Relaxed structures: I4/mmm La2O2Te(102) on Cmc21 Cs2S3(010)

2 cells of La2O2Te(102) on 2 of Cs2S3(010), with [010] along [001]; the film is strained by −0.7% and −2.9% in the plane and +1.3% along its normal. The learned potential PET-MAD placed the film on the substrate, for up to three pairs of terminations. DFT then relaxed up to 6 Å on each side of the interface, with the rest of the substrate held and the rest of the film rigid, and the same atoms of each slab alone.

The interface (32 Cs, 44 La, 44 O, 48 S and 22 Te atoms), relaxed in r2SCAN+rVV10:
190
Lattice="0 7.9851 0 -15.3405 0 0 0 0 56" pbc="T T F"
Cs -7.674 0.148 7.595
Cs -0.004 0.148 7.595
Cs -11.505 5.561 7.784
Cs -3.835 5.561 7.784
S -13.184 2.639 8.514
S -9.835 2.642 8.526
S -5.513 2.639 8.514
S -2.164 2.642 8.526
S -11.511 1.474 8.938
S -3.84 1.474 8.938
S -7.678 5.481 9.867
S -0.008 5.481 9.867
S -13.654 6.635 10.305
S -9.369 6.634 10.311
S -5.984 6.635 10.305
S -1.699 6.634 10.311
Cs -15.336 1.77 11.089
Cs -7.665 1.77 11.089
Cs -11.507 3.892 11.42
Cs -3.837 3.892 11.42
Cs -11.505 7.94 12.913
Cs -3.835 7.94 12.913
Cs -7.67 5.717 13.285
Cs 0 5.717 13.285
S -13.666 2.646 14
S -9.344 2.646 14
S -5.996 2.646 14
S -1.674 2.646 14
S -7.67 1.493 14.451
S 0 1.493 14.451
S -11.505 5.485 15.372
S -3.835 5.485 15.372
S -13.179 6.638 15.823
S -9.831 6.638 15.823
S -5.509 6.638 15.823
S -2.161 6.638 15.823
Cs -11.505 1.725 16.538
Cs -3.835 1.725 16.538
Cs -7.67 3.948 16.91
Cs 0 3.948 16.91
Cs -7.67 7.94 18.389
Cs 0 7.94 18.389
Cs -11.505 5.717 18.762
Cs -3.835 5.717 18.762
S -13.179 2.646 19.477
S -9.831 2.646 19.477
S -5.509 2.646 19.477
S -2.161 2.646 19.477
S -11.505 1.493 19.927
S -3.835 1.493 19.927
S -7.67 5.485 20.849
S 0 5.485 20.849
S -13.666 6.638 21.299
S -9.344 6.638 21.299
S -5.996 6.638 21.299
S -1.674 6.638 21.299
Cs -7.67 1.725 22.014
Cs 0 1.725 22.014
Cs -11.505 3.948 22.387
Cs -3.835 3.948 22.387
Cs -11.553 7.834 23.755
Cs -3.894 7.89 24.157
Cs -7.608 5.936 24.312
Cs -0.099 5.81 24.384
S -9.206 2.806 24.735
S -5.854 2.696 24.829
S -13.732 2.798 24.832
S -1.78 2.702 24.897
S -7.579 1.638 25.331
S -0.045 1.674 25.434
S -11.628 5.503 26.544
S -9.921 6.654 26.845
Cs -11.357 1.721 26.933
S -13.21 6.838 26.866
S -5.643 7.137 27.326
S -3.776 6.197 27.365
Cs -7.376 4.1 27.634
Cs -3.812 2.068 27.72
Cs -15.224 4.635 28.64
S -2.579 6.905 28.955
La -11.689 7.136 29.696
La -11.584 3.252 29.936
O -12.572 1.23 30.132
Te -8.966 1.228 30.171
O -12.75 5.162 30.234
O -5.163 1.29 30.303
O -5.293 5.014 30.332
Te -9.041 5.236 30.583
La -6.127 7.17 30.57
La -6.277 3.138 31.185
La -3.194 5.168 31.524
La -3.137 1.119 31.561
O -11.865 7.173 32.031
Te -0.446 3.148 32.065
O -11.877 3.192 32.128
O -4.299 7.146 32.076
Te -0.414 7.136 32.101
O -4.188 3.141 32.186
La -12.96 1.157 32.584
La -12.976 5.211 32.672
La -9.777 3.176 33.303
La -9.773 7.168 33.251
Te -6.995 1.141 33.859
O -3.158 1.135 33.883
O -10.878 1.17 33.86
Te -6.969 5.141 33.935
O -10.879 5.18 33.891
O -3.167 5.175 33.886
La -4.22 7.143 34.537
La -4.185 3.158 34.574
La -1.032 1.156 35
La -1.044 5.167 34.994
Te -13.599 3.166 35.645
O -9.743 3.161 35.635
Te -13.599 7.158 35.645
O -9.743 7.154 35.635
O -2.109 3.165 35.657
O -2.109 7.158 35.657
La -10.784 1.166 36.286
La -10.784 5.158 36.286
La -7.648 3.172 36.763
La -7.648 7.164 36.763
O -8.691 1.169 37.42
Te -4.841 1.17 37.408
O -0.985 1.165 37.398
O -8.691 5.162 37.42
Te -4.841 5.162 37.408
O -0.985 5.157 37.398
La -2.026 3.162 38.049
La -2.026 7.155 38.049
La -14.23 1.176 38.526
La -14.23 5.168 38.526
O -15.273 3.165 39.184
Te -11.423 3.166 39.171
O -7.567 3.161 39.161
O -15.273 7.158 39.184
Te -11.423 7.158 39.171
O -7.567 7.154 39.161
La -8.608 1.166 39.813
La -8.608 5.158 39.813
La -5.472 3.172 40.289
La -5.472 7.164 40.289
O -14.149 1.165 40.925
O -6.515 1.169 40.947
Te -2.665 1.17 40.934
O -14.149 5.157 40.925
O -6.515 5.162 40.947
Te -2.665 5.162 40.934
La -15.19 3.162 41.576
La -15.19 7.155 41.576
La -12.054 1.176 42.052
La -12.054 5.168 42.052
O -13.097 3.165 42.71
Te -9.247 3.166 42.697
O -5.391 3.161 42.688
O -13.097 7.158 42.71
Te -9.247 7.158 42.697
O -5.391 7.154 42.688
La -6.472 1.17 43.335
La -6.472 5.162 43.335
La -3.309 3.163 43.747
La -3.309 7.156 43.747
O -11.979 1.17 44.447
O -4.345 1.168 44.428
O -11.979 5.162 44.447
O -4.345 5.16 44.428
Te -0.532 1.165 44.46
Te -0.532 5.158 44.46
La -13.082 3.169 45.062
La -13.082 7.162 45.062
La -9.867 1.171 45.644
La -9.867 5.164 45.644
O -10.97 3.167 46.213
Te -7.11 3.166 46.21
O -3.317 3.163 46.159
O -10.97 7.159 46.213
Te -7.11 7.159 46.21
O -3.317 7.155 46.159
La -4.385 1.17 46.736
La -4.385 5.163 46.736
La -1.288 3.168 47.333
La -1.288 7.161 47.333
O -2.305 1.168 47.891
O -2.305 5.16 47.891
Te -13.815 1.174 47.968
Te -13.815 5.167 47.968
O -10.171 1.168 48.062
O -10.171 5.161 48.062
La -11.159 3.171 48.443
La -11.159 7.164 48.443

The strained slab of I4/mmm La2O2Te(102) alone (44 La, 44 O and 22 Te atoms), relaxed in r2SCAN+rVV10:
110
Lattice="0 7.9851 0 -15.3405 0 0 0 0 32" pbc="T T F"
La -11.671 3.165 6.692
La -11.671 7.157 6.692
O -12.664 1.168 7.059
O -12.664 5.161 7.06
Te -9.036 1.168 7.197
O -5.199 1.169 7.236
Te -9.036 5.161 7.197
O -5.2 5.161 7.236
La -6.233 3.166 7.803
La -6.233 7.159 7.803
La -3.143 1.169 8.428
La -3.143 5.162 8.428
O -11.884 3.164 8.922
O -11.884 7.157 8.922
O -4.211 3.165 8.993
Te -0.439 3.165 8.953
O -4.211 7.158 8.993
Te -0.439 7.157 8.953
La -12.995 1.168 9.473
La -12.995 5.161 9.472
La -9.787 3.163 10.092
La -9.787 7.156 10.092
O -10.882 1.167 10.71
Te -6.977 1.168 10.694
O -3.173 1.169 10.739
O -10.882 5.16 10.71
Te -6.977 5.161 10.694
O -3.173 5.161 10.739
La -4.204 3.165 11.41
La -4.204 7.158 11.41
La -1.03 1.168 11.827
La -1.03 5.161 11.827
Te -13.603 3.166 12.476
O -9.747 3.162 12.467
O -2.112 3.166 12.489
Te -13.603 7.159 12.476
O -9.747 7.154 12.467
O -2.112 7.158 12.489
La -10.787 1.166 13.118
La -10.787 5.159 13.118
La -7.651 3.172 13.594
La -7.651 7.165 13.594
Te -4.844 1.17 14.239
O -0.988 1.165 14.23
Te -4.844 5.162 14.239
O -0.988 5.158 14.23
O -8.694 1.169 14.252
O -8.694 5.162 14.252
La -2.029 3.162 14.881
La -2.029 7.155 14.881
La -14.233 1.176 15.357
La -14.233 5.168 15.357
O -15.276 3.166 16.015
Te -11.426 3.166 16.002
O -7.571 3.162 15.993
O -15.276 7.158 16.015
Te -11.426 7.159 16.002
O -7.571 7.154 15.993
La -8.611 1.166 16.644
La -8.611 5.159 16.644
La -5.475 3.172 17.12
La -5.475 7.165 17.12
O -14.153 1.165 17.756
O -6.518 1.169 17.778
Te -2.668 1.17 17.765
O -14.153 5.158 17.756
O -6.518 5.162 17.778
Te -2.668 5.162 17.765
La -15.193 3.162 18.407
La -15.193 7.155 18.407
La -12.057 1.176 18.883
La -12.057 5.168 18.883
O -13.1 3.166 19.541
Te -9.25 3.166 19.529
O -5.394 3.162 19.519
O -13.1 7.158 19.541
Te -9.25 7.159 19.529
O -5.394 7.154 19.519
La -6.475 1.17 20.166
La -6.475 5.162 20.166
La -3.313 3.164 20.578
La -3.313 7.156 20.578
O -11.983 1.17 21.279
O -4.348 1.168 21.259
Te -0.535 1.166 21.292
O -11.983 5.163 21.279
O -4.348 5.161 21.259
Te -0.535 5.158 21.292
La -13.085 3.17 21.893
La -13.085 7.162 21.893
La -9.871 1.171 22.475
La -9.871 5.164 22.475
O -10.974 3.167 23.044
Te -7.113 3.167 23.041
O -3.32 3.163 22.99
O -10.974 7.159 23.044
Te -7.113 7.159 23.041
O -3.32 7.156 22.99
La -4.388 1.171 23.568
La -4.388 5.163 23.568
La -1.291 3.169 24.164
La -1.291 7.161 24.164
O -2.308 1.168 24.722
O -2.308 5.161 24.722
Te -13.819 1.174 24.799
Te -13.819 5.167 24.799
O -10.175 1.169 24.893
O -10.175 5.161 24.893
La -11.162 3.171 25.274
La -11.162 7.164 25.274
